Relaxed point defects in Hf5Ge4 (Pnma)

Each is one defect in a periodic cell, named by the atoms that it adds and removes. Nearby atoms may have rearranged, and its site needn't be the most stable one. Unless it was free, the lattice is the bulk crystal's, which may come from another functional.

One interstitial Si atom (Ge32Hf40Si), relaxed in r2SCAN with the lattice free:
73
Lattice="6.9869 -0.0065 7.0889 -6.8459 13.4734 -0.1528 -13.7674 26.7482 13.9465" pbc="T T T"
Hf -5.828 11.776 1.019
Ge -1.247 3.354 1.089
Hf -2.338 8.275 2.09
Hf -6.736 14.722 2.164
Ge -4.719 12.877 3.138
Hf -4.586 10.023 3.355
Ge -2.126 6.114 3.735
Ge -6.449 16.787 4.237
Ge -2.08 10.011 4.369
Hf -0.02 7.973 4.604
Hf -4.376 15.079 4.576
Hf -10.319 21.411 5.569
Hf -3.458 12.081 5.653
Hf -7.946 18.416 5.742
Ge 3.844 3.251 6.308
Ge -5.465 13.889 6.702
Hf -1.095 10.009 6.885
Hf -5.611 16.65 7.025
Ge 1.19 5.846 7.055
Ge -1.222 12.878 7.116
Ge -8.069 20.693 7.061
Ge -10.548 23.495 7.589
Hf 1.342 8.289 8.048
Ge -8.159 16.711 8.039
Hf -12.679 25.171 8.004
Hf -3.216 14.675 8.197
Hf 3.461 4.942 8.657
Hf -13.651 28.065 9.142
Hf -2.293 11.764 9.22
Hf -9.192 21.779 9.174
Hf -6.752 18.755 9.337
Ge -0.186 9.996 9.598
Ge -4.752 16.499 9.614
Ge -11.581 26.278 10.139
Ge -4.614 20.627 10.185
Hf -11.476 23.507 10.322
Hf -2.109 16.685 10.556
Ge -2.003 13.914 10.74
Ge -8.97 19.565 10.694
Ge -8.832 23.693 11.265
Ge -13.398 30.196 11.28
Hf -6.832 21.437 11.541
Hf 0.067 12.127 11.736
Hf -4.392 18.413 11.705
Hf -11.291 28.428 11.658
Hf -10.2 21.777 12.374
Hf -10.368 25.517 12.682
Ge -5.426 23.481 12.839
Hf -14.926 31.903 12.831
Hf -0.906 15.021 12.875
Ge -3.037 16.697 13.289
Ge -5.515 19.499 13.818
Ge -12.363 27.314 13.762
Ge -14.775 34.346 13.823
Hf -7.974 23.542 13.853
Si -17.169 33.473 13.868
Hf -12.49 30.182 13.993
Ge -8.12 26.302 14.177
Ge -17.428 36.941 14.571
Hf -5.639 21.776 15.137
Hf -10.126 28.111 15.225
Hf -3.265 18.781 15.309
Hf -9.208 25.113 16.302
Hf -13.565 32.219 16.275
Ge -11.505 30.18 16.509
Ge -7.135 23.405 16.641
Ge -11.458 34.078 17.143
Hf -8.999 30.169 17.524
Ge -8.865 27.315 17.74
Hf -6.848 25.47 18.714
Hf -11.246 31.917 18.789
Ge -12.338 36.838 19.789
Hf -7.757 28.416 19.859
